Relaxed crystal structures

MgFeSn4 (I4/mcm), relaxed in r2SCAN:
{"group": "I4/mcm", "cell": {"a": 6.782, "c": 11.55}, "sites": [["Mg", "4c", 0, 0, 0], ["Fe", "4a", 0, 0, 0.25], ["Sn", "16l", 0.1578, 0.6578, 0.1408]]}

FeSn4 (P4/mmm), no spin, relaxed in r2SCAN:
{"group": "P4/mmm", "cell": {"a": 6.075, "c": 3.07}, "sites": [["Fe", "1a", 0, 0, 0], ["Sn", "4k", 0.2573, 0.2573, 0.5]]}
